Relaxed structures from a DFT study of SO2 adsorbed on Si(100)-(2×1), with one Cl on each dimer atom

They can include metastable forms and reference structures, such as a clean host or a free molecule. Learned potentials proposed many of the starting structures, and made any amorphous part.

A slab (Cl8H16O2SSi56), relaxed in r2SCAN+rVV10 with the first 32 atoms held:
83
Lattice="10.8715 0 0 0 10.8715 0 0 0 28" pbc="T T F"
H 0.805 0.805 5.004
H 6.24 0.804 5
H 1.913 1.913 5.004
H 7.35 1.914 5
H 3.523 3.523 5.004
H 8.958 3.522 5
H 4.63 4.63 5.004
H 10.068 4.632 5
H 0.804 6.24 5
H 6.241 6.241 5.004
H 7.348 7.348 5.004
H 1.914 7.35 5
H 3.522 8.958 5
H 8.959 8.959 5.004
H 4.632 10.068 5
H 10.066 10.066 5.004
Si 0 0 5.927
Si 5.436 0 5.927
Si 2.718 2.718 5.927
Si 8.154 2.718 5.927
Si 0 5.436 5.927
Si 5.436 5.436 5.927
Si 2.718 8.154 5.927
Si 8.154 8.154 5.927
Si 4.077 1.359 7.286
Si 9.513 1.359 7.286
Si 1.359 4.077 7.286
Si 6.795 4.077 7.286
Si 4.077 6.795 7.286
Si 9.513 6.795 7.286
Si 1.359 9.513 7.286
Si 6.795 9.513 7.286
Si 8.132 0.022 8.643
Si 5.458 2.696 8.643
Si 10.85 2.74 8.643
Si 8.176 5.414 8.643
Si 2.696 5.458 8.642
Si 0.022 8.132 8.643
Si 5.414 8.176 8.643
Si 2.74 10.85 8.643
Si 1.359 1.36 9.922
Si 4.077 4.077 9.921
Si 6.795 6.795 9.922
Si 9.513 9.513 9.923
Si 6.795 1.359 10.077
Si 9.513 4.077 10.077
Si 1.36 6.795 10.077
Si 4.077 9.513 10.077
Si -0.001 0.002 11.244
Si 2.719 2.718 11.244
Si 5.434 5.437 11.243
Si 8.153 8.154 11.245
Si 5.436 0 11.475
Si 8.154 2.717 11.474
Si 0.002 5.434 11.473
Si 2.719 8.154 11.474
Si 9.58 1.295 12.726
Si 4.011 1.425 12.726
Si 1.426 4.01 12.724
Si 6.727 4.141 12.721
Si 4.141 6.728 12.726
Si 9.449 6.859 12.723
Si 6.86 9.448 12.727
Si 1.295 9.581 12.722
Si 2.214 0.505 13.94
Si 0.503 2.217 13.942
Si 4.931 3.222 13.939
Si 3.219 4.933 13.942
Si 7.648 5.939 13.929
Si 5.938 7.65 13.939
Si 10.369 8.659 13.93
Si 8.658 10.369 13.939
Cl 2.711 0.004 15.873
Cl 0.008 2.721 15.873
Cl 5.432 2.725 15.872
Cl 2.715 5.427 15.873
Cl 8.14 5.421 15.866
Cl 5.447 8.139 15.877
Cl 0.013 8.164 15.866
Cl 8.169 10.861 15.877
S 10.44 5.832 18.548
O 0.964 6.175 18.539
O 10.069 4.443 18.567

A slab (Cl8H16O2SSi56), relaxed in r2SCAN+rVV10 with the first 32 atoms held:
83
Lattice="10.8715 0 0 0 10.8715 0 0 0 28" pbc="T T F"
H 0.805 0.805 5.004
H 6.24 0.804 5
H 1.913 1.913 5.004
H 7.35 1.914 5
H 3.523 3.523 5.004
H 8.958 3.522 5
H 4.63 4.63 5.004
H 10.068 4.632 5
H 0.804 6.24 5
H 6.241 6.241 5.004
H 7.348 7.348 5.004
H 1.914 7.35 5
H 3.522 8.958 5
H 8.959 8.959 5.004
H 4.632 10.068 5
H 10.066 10.066 5.004
Si 0 0 5.927
Si 5.436 0 5.927
Si 2.718 2.718 5.927
Si 8.154 2.718 5.927
Si 0 5.436 5.927
Si 5.436 5.436 5.927
Si 2.718 8.154 5.927
Si 8.154 8.154 5.927
Si 4.077 1.359 7.286
Si 9.513 1.359 7.286
Si 1.359 4.077 7.286
Si 6.795 4.077 7.286
Si 4.077 6.795 7.286
Si 9.513 6.795 7.286
Si 1.359 9.513 7.286
Si 6.795 9.513 7.286
Si 8.132 0.022 8.643
Si 5.458 2.696 8.643
Si 10.85 2.74 8.643
Si 8.176 5.414 8.643
Si 2.696 5.458 8.642
Si 0.022 8.132 8.643
Si 5.414 8.176 8.642
Si 2.74 10.85 8.643
Si 1.359 1.359 9.923
Si 4.077 4.077 9.921
Si 6.795 6.795 9.922
Si 9.512 9.513 9.923
Si 6.795 1.359 10.077
Si 9.513 4.077 10.077
Si 1.359 6.795 10.077
Si 4.077 9.513 10.077
Si 0 0.001 11.245
Si 2.717 2.72 11.243
Si 5.436 5.436 11.244
Si 8.152 8.154 11.244
Si 5.437 0 11.474
Si 8.154 2.718 11.475
Si 0 5.435 11.474
Si 2.72 8.152 11.473
Si 9.578 1.294 12.727
Si 4.013 1.427 12.722
Si 1.426 4.013 12.726
Si 6.729 4.143 12.726
Si 4.144 6.728 12.724
Si 9.445 6.859 12.722
Si 6.859 9.446 12.726
Si 1.295 9.577 12.723
Si 2.215 0.506 13.93
Si 0.504 2.216 13.939
Si 4.932 3.223 13.94
Si 3.221 4.935 13.942
Si 7.649 5.94 13.94
Si 5.937 7.651 13.942
Si 10.366 8.657 13.93
Si 8.656 10.368 13.939
Cl 2.732 0.013 15.866
Cl 0.015 2.707 15.877
Cl 5.43 2.722 15.872
Cl 2.726 5.439 15.873
Cl 8.15 5.442 15.872
Cl 5.433 8.146 15.873
Cl 10.86 8.14 15.866
Cl 8.165 10.857 15.877
O 1.958 7.179 18.548
S 2.312 8.572 18.547
O 3.703 8.933 18.556

A slab (Cl8H16O2SSi56), relaxed in r2SCAN+rVV10 with the first 32 atoms held:
83
Lattice="10.8715 0 0 0 10.8715 0 0 0 28" pbc="T T F"
H 0.805 0.805 5.004
H 6.24 0.804 5
H 1.913 1.913 5.004
H 7.35 1.914 5
H 3.523 3.523 5.004
H 8.958 3.522 5
H 4.63 4.63 5.004
H 10.068 4.632 5
H 0.804 6.24 5
H 6.241 6.241 5.004
H 7.348 7.348 5.004
H 1.914 7.35 5
H 3.522 8.958 5
H 8.959 8.959 5.004
H 4.632 10.068 5
H 10.066 10.066 5.004
Si 0 0 5.927
Si 5.436 0 5.927
Si 2.718 2.718 5.927
Si 8.154 2.718 5.927
Si 0 5.436 5.927
Si 5.436 5.436 5.927
Si 2.718 8.154 5.927
Si 8.154 8.154 5.927
Si 4.077 1.359 7.286
Si 9.513 1.359 7.286
Si 1.359 4.077 7.286
Si 6.795 4.077 7.286
Si 4.077 6.795 7.286
Si 9.513 6.795 7.286
Si 1.359 9.513 7.286
Si 6.795 9.513 7.286
Si 8.132 0.022 8.643
Si 5.458 2.696 8.642
Si 10.85 2.74 8.643
Si 8.176 5.414 8.642
Si 2.696 5.458 8.643
Si 0.022 8.132 8.643
Si 5.414 8.176 8.643
Si 2.74 10.85 8.643
Si 1.359 1.359 9.923
Si 4.077 4.077 9.921
Si 6.795 6.795 9.922
Si 9.513 9.512 9.923
Si 6.795 1.359 10.077
Si 9.513 4.077 10.077
Si 1.359 6.795 10.077
Si 4.077 9.513 10.077
Si 0.001 0 11.245
Si 2.72 2.718 11.243
Si 5.435 5.436 11.244
Si 8.155 8.152 11.244
Si 5.435 0 11.474
Si 8.152 2.72 11.473
Si 0 5.437 11.474
Si 2.718 8.153 11.475
Si 9.576 1.295 12.723
Si 4.013 1.426 12.726
Si 1.427 4.013 12.722
Si 6.728 4.144 12.724
Si 4.143 6.729 12.726
Si 9.446 6.859 12.726
Si 6.859 9.445 12.722
Si 1.294 9.578 12.727
Si 2.215 0.504 13.939
Si 0.505 2.215 13.93
Si 4.935 3.221 13.942
Si 3.223 4.931 13.94
Si 7.65 5.937 13.942
Si 5.94 7.649 13.939
Si 10.368 8.656 13.939
Si 8.657 10.366 13.93
Cl 2.707 0.015 15.877
Cl 0.011 2.732 15.866
Cl 5.439 2.725 15.873
Cl 2.722 5.429 15.873
Cl 8.145 5.432 15.873
Cl 5.442 8.149 15.872
Cl 10.857 8.164 15.877
Cl 8.14 10.859 15.867
S 8.567 2.301 18.548
O 8.921 3.694 18.55
O 7.175 1.94 18.557

A slab (Cl8H16O2SSi56), relaxed in r2SCAN+rVV10 with the first 32 atoms held:
83
Lattice="10.8715 0 0 0 10.8715 0 0 0 28" pbc="T T F"
H 0.805 0.805 5.004
H 6.24 0.804 5
H 1.913 1.913 5.004
H 7.35 1.914 5
H 3.523 3.523 5.004
H 8.958 3.522 5
H 4.63 4.63 5.004
H 10.068 4.632 5
H 0.804 6.24 5
H 6.241 6.241 5.004
H 7.348 7.348 5.004
H 1.914 7.35 5
H 3.522 8.958 5
H 8.959 8.959 5.004
H 4.632 10.068 5
H 10.066 10.066 5.004
Si 0 0 5.927
Si 5.436 0 5.927
Si 2.718 2.718 5.927
Si 8.154 2.718 5.927
Si 0 5.436 5.927
Si 5.436 5.436 5.927
Si 2.718 8.154 5.927
Si 8.154 8.154 5.927
Si 4.077 1.359 7.286
Si 9.513 1.359 7.286
Si 1.359 4.077 7.286
Si 6.795 4.077 7.286
Si 4.077 6.795 7.286
Si 9.513 6.795 7.286
Si 1.359 9.513 7.286
Si 6.795 9.513 7.286
Si 8.132 0.022 8.643
Si 5.458 2.696 8.643
Si 10.849 2.74 8.643
Si 8.175 5.415 8.643
Si 2.696 5.458 8.642
Si 0.022 8.132 8.643
Si 5.415 8.175 8.643
Si 2.74 10.85 8.642
Si 1.358 1.359 9.921
Si 4.077 4.078 9.922
Si 6.795 6.794 9.924
Si 9.512 9.512 9.923
Si 6.795 1.359 10.078
Si 9.511 4.078 10.078
Si 1.359 6.794 10.077
Si 4.077 9.514 10.077
Si -0.001 0.001 11.244
Si 2.717 2.719 11.242
Si 5.436 5.435 11.246
Si 8.153 8.154 11.246
Si 5.437 0 11.474
Si 8.152 2.719 11.476
Si 10.87 5.437 11.474
Si 2.719 8.153 11.472
Si 9.577 1.293 12.726
Si 4.014 1.428 12.721
Si 1.425 4.013 12.723
Si 6.728 4.142 12.73
Si 4.143 6.731 12.725
Si 9.446 6.861 12.728
Si 6.86 9.447 12.727
Si 1.291 9.576 12.722
Si 2.215 0.504 13.925
Si 0.506 2.214 13.934
Si 4.927 3.224 13.942
Si 3.219 4.937 13.937
Si 7.649 5.94 13.941
Si 5.938 7.651 13.942
Si 10.367 8.658 13.941
Si 8.656 10.369 13.94
Cl 2.719 0.001 15.864
Cl 8.156 0.001 15.873
Cl 0.026 2.704 15.879
Cl 5.392 2.725 15.884
Cl 2.72 5.422 15.87
Cl 8.147 5.438 15.874
Cl 5.439 8.149 15.874
Cl 10.868 8.164 15.876
S 2.536 2.131 18.637
O 2.32 3.552 18.607
O 3.877 1.639 18.81

A slab (Cl8H16O2SSi56), relaxed in r2SCAN+rVV10 with the first 32 atoms held:
83
Lattice="10.8715 0 0 0 10.8715 0 0 0 28" pbc="T T F"
H 0.805 0.805 5.004
H 6.24 0.804 5
H 1.913 1.913 5.004
H 7.35 1.914 5
H 3.523 3.523 5.004
H 8.958 3.522 5
H 4.63 4.63 5.004
H 10.068 4.632 5
H 0.804 6.24 5
H 6.241 6.241 5.004
H 7.348 7.348 5.004
H 1.914 7.35 5
H 3.522 8.958 5
H 8.959 8.959 5.004
H 4.632 10.068 5
H 10.066 10.066 5.004
Si 0 0 5.927
Si 5.436 0 5.927
Si 2.718 2.718 5.927
Si 8.154 2.718 5.927
Si 0 5.436 5.927
Si 5.436 5.436 5.927
Si 2.718 8.154 5.927
Si 8.154 8.154 5.927
Si 4.077 1.359 7.286
Si 9.513 1.359 7.286
Si 1.359 4.077 7.286
Si 6.795 4.077 7.286
Si 4.077 6.795 7.286
Si 9.513 6.795 7.286
Si 1.359 9.513 7.286
Si 6.795 9.513 7.286
Si 8.133 0.014 8.645
Si -0.001 2.729 8.629
Si 5.46 2.688 8.64
Si 8.16 5.433 8.636
Si 2.695 5.463 8.644
Si 0.015 8.135 8.648
Si 2.739 10.858 8.642
Si 5.413 8.169 8.656
Si 1.362 1.354 9.941
Si 4.075 4.069 9.91
Si 9.502 9.505 9.941
Si 9.535 4.095 10.007
Si 6.781 6.786 9.965
Si 6.789 1.345 10.077
Si 1.364 6.808 10.081
Si 4.074 9.526 10.075
Si 2.713 2.746 11.252
Si 5.443 5.359 11.275
Si 8.121 8.177 11.289
Si 0.018 10.842 11.259
Si 8.235 2.705 11.374
Si 10.835 5.457 11.44
Si 5.404 0.015 11.499
Si 2.719 8.177 11.48
Si 9.604 1.31 12.686
Si 3.963 1.456 12.744
Si 1.35 4.008 12.685
Si 6.875 4.085 12.665
Si 4.18 6.739 12.686
Si 9.443 6.879 12.741
Si 6.83 9.484 12.796
Si 1.29 9.575 12.791
Si 2.708 5.436 13.942
Si 7.671 5.91 13.936
Si 8.671 10.436 13.933
Si 2.187 0.52 14.003
Si 0.476 2.237 13.971
Si 5.428 2.812 13.982
Si 5.953 7.623 13.959
Si 10.294 8.692 13.97
O 5 4.143 14.897
Cl 1.625 6.734 15.089
Cl 6.008 1.442 15.374
O 2.905 2.93 15.639
S 3.546 4.267 15.676
Cl 10.67 2.871 15.803
Cl 8.597 0.067 15.93
Cl 8.095 5.375 15.876
Cl 5.404 8.013 15.907
Cl 2.628 10.713 15.891
Cl 10.278 8.334 16.013
